Relaxed structures from a DFT study of ZrCp(NMe2)3 adsorbed on bare Cu2O(111)

They can include metastable forms and reference structures, such as a clean host or a free molecule. Learned potentials proposed many of the starting structures, and made any amorphous part.

A slab (11 C, 64 Cu, 23 H, 3 N, 32 O and 1 Zr atoms), relaxed in r2SCAN+rVV10 with the first 48 atoms held:
134
Lattice="11.9648 0 0 -5.9824 10.3618 0 0 0 33" pbc="T T F"
O 3.5 1.739 5
O 9.482 1.739 5
O 0.509 6.92 5
O 6.491 6.92 5
Cu -1.04 2.603 5.627
Cu 4.942 2.603 5.627
Cu -4.031 7.784 5.627
Cu 1.951 7.784 5.627
Cu 3.378 0.077 5.687
Cu 9.361 0.077 5.687
Cu 2.124 2.662 5.716
Cu 8.107 2.662 5.716
Cu 0.387 5.258 5.687
Cu 6.369 5.258 5.687
Cu -0.867 7.843 5.716
Cu 5.116 7.843 5.716
O 0.505 3.472 6.111
O 6.487 3.472 6.111
O -2.486 8.653 6.111
O 3.496 8.653 6.111
Cu -2.011 4.684 6.224
Cu 3.971 4.684 6.224
Cu -5.002 9.865 6.224
Cu 0.98 9.865 6.224
O -0.15 0.395 7.472
O 5.833 0.395 7.472
O -3.141 5.576 7.472
O 2.841 5.576 7.472
Cu 0.05 3.676 7.914
Cu 6.032 3.676 7.914
Cu -2.941 8.857 7.914
Cu 3.041 8.857 7.914
Cu 1.334 1.229 8.211
Cu 4.325 1.218 8.158
Cu 7.316 1.229 8.211
Cu 10.307 1.218 8.158
Cu -1.658 6.41 8.211
Cu 1.334 6.399 8.158
Cu 4.325 6.41 8.211
Cu 7.316 6.399 8.158
Cu 2.772 3.872 8.253
Cu 8.754 3.872 8.253
Cu -0.219 9.053 8.253
Cu 5.763 9.053 8.253
O 2.842 2.11 8.836
O 8.824 2.11 8.836
O -0.149 7.291 8.836
O 5.833 7.291 8.836
O 5.714 3.906 9.746
O -3.412 9.009 9.71
O -0.061 3.809 9.768
O 2.782 9.055 9.754
Cu 5.691 2.13 10.294
Cu 7.295 4.694 10.328
Cu -3.222 7.273 10.342
Cu -1.555 4.678 10.433
Cu -1.881 9.839 10.375
Cu 1.23 9.882 10.358
Cu -0.164 2.121 10.536
Cu 1.391 4.727 10.496
Cu 4.257 4.775 10.51
Cu -4.839 9.913 10.506
Cu 4.229 9.946 10.531
Cu 8.809 2.264 10.65
Cu 2.753 7.363 10.554
Cu 2.917 2.056 10.656
Cu 5.571 7.327 10.651
Cu -0.21 7.391 10.655
O 5.644 0.361 10.894
O -3.11 5.516 10.943
O 11.674 0.439 11.316
O 2.809 5.644 11.295
O 3.037 1.989 12.486
O 8.793 2.503 12.469
Cu -0.101 5.59 12.532
O 5.306 7.377 12.482
O -0.3 7.457 12.481
Cu 2.743 0.167 12.637
Cu 6.23 1.065 12.554
Cu 7.945 5.876 12.565
Cu 1.494 3.016 12.669
Cu -1.99 8.159 12.673
Cu -1.523 3.225 12.796
Cu 6.955 8.106 12.821
Cu 3.864 8.452 12.848
Cu 1.133 8.599 12.782
Cu 8.62 0.735 12.928
Cu 4.53 2.959 12.928
Cu 7.223 3.299 12.986
Cu 5.563 5.63 12.989
Cu -0.062 1.021 13.081
Cu 2.426 5.342 13.104
O 0.055 3.95 13.442
O -3.493 8.877 13.362
O 2.534 9.434 13.576
O 5.755 4.009 13.746
H -3.021 5.664 14.249
H -1.323 6.117 14.505
H 0.661 6.857 14.848
H -4.431 10.149 14.946
N 0.15 1.404 14.996
H 2.273 1.392 15.032
N 1.968 5.183 15.007
C -2.17 5.623 14.99
H 2.36 7.286 14.997
H 10.043 0.994 15.215
H 5.078 9.922 15.189
H 4.045 5.574 15.263
C 1.596 6.577 15.34
C 1.435 0.781 15.388
H 8.039 3.818 15.389
H 3.593 3.885 15.434
N -1.883 4.273 15.377
C 11.005 0.596 15.549
Zr 0.127 3.658 15.528
C 3.266 4.904 15.651
H -2.499 6.252 15.833
C 8.922 3.715 16.04
H 9.046 2.654 16.248
H 1.475 6.741 16.418
H 1.532 0.675 16.471
H 11.009 0.566 16.644
H 3.24 5.045 16.738
H 8.685 4.235 16.984
H 2.523 2.966 17.602
C 1.485 3.247 17.701
C 0.973 4.566 17.767
H 1.554 5.47 17.75
H 0.451 1.298 17.924
C 0.396 2.371 17.868
C -0.423 4.494 17.934
C -0.778 3.129 17.996
H -1.1 5.333 18.002
H 10.195 2.733 18.137

A slab (11 C, 64 Cu, 23 H, 3 N, 32 O and 1 Zr atoms), relaxed in r2SCAN+rVV10 with the first 48 atoms held:
134
Lattice="11.9648 0 0 -5.9824 10.3618 0 0 0 33" pbc="T T F"
O 3.5 1.739 5
O 9.482 1.739 5
O 0.509 6.92 5
O 6.491 6.92 5
Cu -1.04 2.603 5.627
Cu 4.942 2.603 5.627
Cu -4.031 7.784 5.627
Cu 1.951 7.784 5.627
Cu 3.378 0.077 5.687
Cu 9.361 0.077 5.687
Cu 2.124 2.662 5.716
Cu 8.107 2.662 5.716
Cu 0.387 5.258 5.687
Cu 6.369 5.258 5.687
Cu -0.867 7.843 5.716
Cu 5.116 7.843 5.716
O 0.505 3.472 6.111
O 6.487 3.472 6.111
O -2.486 8.653 6.111
O 3.496 8.653 6.111
Cu -2.011 4.684 6.224
Cu 3.971 4.684 6.224
Cu -5.002 9.865 6.224
Cu 0.98 9.865 6.224
O -0.15 0.395 7.472
O 5.833 0.395 7.472
O -3.141 5.576 7.472
O 2.841 5.576 7.472
Cu 0.05 3.676 7.914
Cu 6.032 3.676 7.914
Cu -2.941 8.857 7.914
Cu 3.041 8.857 7.914
Cu 1.334 1.229 8.211
Cu 4.325 1.218 8.158
Cu 7.316 1.229 8.211
Cu 10.307 1.218 8.158
Cu -1.658 6.41 8.211
Cu 1.334 6.399 8.158
Cu 4.325 6.41 8.211
Cu 7.316 6.399 8.158
Cu 2.772 3.872 8.253
Cu 8.754 3.872 8.253
Cu -0.219 9.053 8.253
Cu 5.763 9.053 8.253
O 2.842 2.11 8.836
O 8.824 2.11 8.836
O -0.149 7.291 8.836
O 5.833 7.291 8.836
O -0.196 3.882 9.749
O -3.307 8.84 9.742
O 2.751 9.15 9.725
O 5.828 3.816 9.764
Cu 4.316 4.754 10.301
Cu 1.156 9.885 10.327
Cu -0.158 2.146 10.401
Cu 5.704 2.07 10.381
Cu 1.296 4.796 10.366
Cu 2.805 7.434 10.428
Cu -4.719 9.804 10.443
Cu 4.28 9.941 10.418
Cu 7.318 4.631 10.538
Cu -1.657 4.72 10.528
Cu -3.235 7.155 10.528
Cu -1.847 9.728 10.463
Cu 2.867 1.962 10.658
Cu 8.966 2.238 10.664
Cu 5.706 7.135 10.65
Cu -0.108 7.37 10.663
O 5.595 0.333 11.031
O 2.817 5.669 10.958
O -0.177 0.411 11.067
O 8.798 5.466 11.307
Cu 6.73 0.69 12.502
O 2.917 1.793 12.493
O 9.174 2.4 12.501
Cu 3.167 4.714 12.55
O 5.545 6.954 12.473
O -0.046 7.519 12.489
Cu -1.834 8.07 12.655
Cu 4.174 8.161 12.725
Cu 2.643 0.02 12.839
Cu 0.127 5.695 12.79
Cu 7.149 7.813 12.771
Cu 1.482 8.55 12.764
Cu 9.087 0.614 12.93
Cu -0.016 0.805 12.893
Cu 1.545 2.934 12.946
Cu 7.472 2.969 12.92
Cu -1.177 3.192 12.9
Cu 5.631 5.15 12.853
Cu 4.454 2.688 12.965
Cu -3.047 5.823 13.139
O 0.279 4.055 13.543
O -3.395 8.688 13.545
O 2.981 9.281 13.487
O 5.905 3.523 13.609
H -0.805 10.129 14.088
H 6.109 9.392 14.237
H 0.105 0.894 14.556
H -0.034 7.685 14.894
N -3.067 6.183 15.025
C -5.764 10.163 15.015
C -0.896 9.726 15.092
H 7.487 4.574 15.166
H 6.766 6.184 15.155
H -1.015 5.697 15.324
H -2.116 4.331 15.487
C 7.625 5.604 15.514
C -0.5 8.438 15.511
H 5.276 10.125 15.614
C -2.001 5.406 15.685
Zr -3.079 8.499 15.703
N -4.577 10.061 15.761
C 4.525 0.041 16.198
H 4.12 1.042 16.182
H 1.428 1.684 16.497
H 7.605 5.6 16.608
H 6.108 8.043 16.665
H -2.043 5.544 16.776
C 1.364 0.645 16.862
C -0.819 8.315 16.881
C -1.405 9.53 17.309
H 0.426 0.561 17.43
H -0.628 7.445 17.488
N -3.922 7.845 17.511
H 2.183 0.477 17.559
C 6.593 7.793 17.609
H 6.242 6.791 17.898
H -1.766 9.744 18.302
H 6.224 8.495 18.372
C -3.372 7.384 18.766
H -2.286 7.432 18.781
H -3.66 6.341 18.976
H -3.749 7.986 19.609

A slab (64 Cu and 32 O atoms), relaxed in r2SCAN+rVV10 with the first 48 atoms held:
96
Lattice="11.9648 0 0 -5.9824 10.3618 0 0 0 26" pbc="T T F"
O 3.5 1.739 5
O 9.482 1.739 5
O 0.509 6.92 5
O 6.491 6.92 5
Cu -1.04 2.603 5.627
Cu 4.942 2.603 5.627
Cu -4.031 7.784 5.627
Cu 1.951 7.784 5.627
Cu 3.378 0.077 5.687
Cu 9.361 0.077 5.687
Cu 2.124 2.662 5.716
Cu 8.107 2.662 5.716
Cu 0.387 5.258 5.687
Cu 6.369 5.258 5.687
Cu -0.867 7.843 5.716
Cu 5.116 7.843 5.716
O 0.505 3.472 6.111
O 6.487 3.472 6.111
O -2.486 8.653 6.111
O 3.496 8.653 6.111
Cu -2.011 4.684 6.224
Cu 3.971 4.684 6.224
Cu -5.002 9.865 6.224
Cu 0.98 9.865 6.224
O -0.15 0.395 7.472
O 5.833 0.395 7.472
O -3.141 5.576 7.472
O 2.841 5.576 7.472
Cu 0.05 3.676 7.914
Cu 6.032 3.676 7.914
Cu -2.941 8.857 7.914
Cu 3.041 8.857 7.914
Cu 1.334 1.229 8.211
Cu 4.325 1.218 8.158
Cu 7.316 1.229 8.211
Cu 10.307 1.218 8.158
Cu -1.658 6.41 8.211
Cu 1.334 6.399 8.158
Cu 4.325 6.41 8.211
Cu 7.316 6.399 8.158
Cu 2.772 3.872 8.253
Cu 8.754 3.872 8.253
Cu -0.219 9.053 8.253
Cu 5.763 9.053 8.253
O 2.842 2.11 8.836
O 8.824 2.11 8.836
O -0.149 7.291 8.836
O 5.833 7.291 8.836
O -0.152 3.906 9.738
O 5.781 3.89 9.728
O -3.181 9.035 9.745
O 2.788 9.076 9.741
Cu -0.223 2.139 10.303
Cu 5.75 2.107 10.253
Cu 4.229 4.745 10.272
Cu -3.18 7.25 10.273
Cu -4.698 9.901 10.346
Cu 7.297 4.728 10.394
Cu -1.632 4.761 10.444
Cu 1.346 4.76 10.442
Cu 2.783 7.357 10.441
Cu -1.7 9.927 10.428
Cu 1.272 9.906 10.424
Cu 4.304 9.918 10.423
Cu 9.016 2.188 10.674
Cu 3.084 2.304 10.675
Cu -0.13 7.396 10.669
Cu 5.966 7.481 10.678
O -0.174 0.429 11.06
O 5.768 0.434 11.101
O -3.166 5.556 11.096
O 2.824 5.639 11.132
Cu 1.057 1.246 12.264
Cu 6.783 1.428 12.367
O 3.648 2.677 12.444
Cu 4.233 5.994 12.36
O 9.396 2.325 12.498
O -0.106 7.529 12.512
O 6.274 7.824 12.499
Cu -2.854 6.622 12.644
Cu 9.095 0.532 12.8
Cu -0.939 3.13 12.825
Cu 0.053 5.716 12.804
Cu 1.501 8.399 12.762
Cu 4.559 8.435 12.798
Cu 1.991 3.368 12.88
Cu 5.209 3.575 12.903
Cu 3.367 0.928 12.96
Cu 7.976 3.377 12.992
Cu 6.511 6.074 13.021
Cu -1.514 8.575 13.02
Cu -4.166 8.739 12.991
O 3.012 9.179 13.34
O 0.451 4.08 13.456
O 6.649 4.396 13.648
O -2.781 9.659 13.693
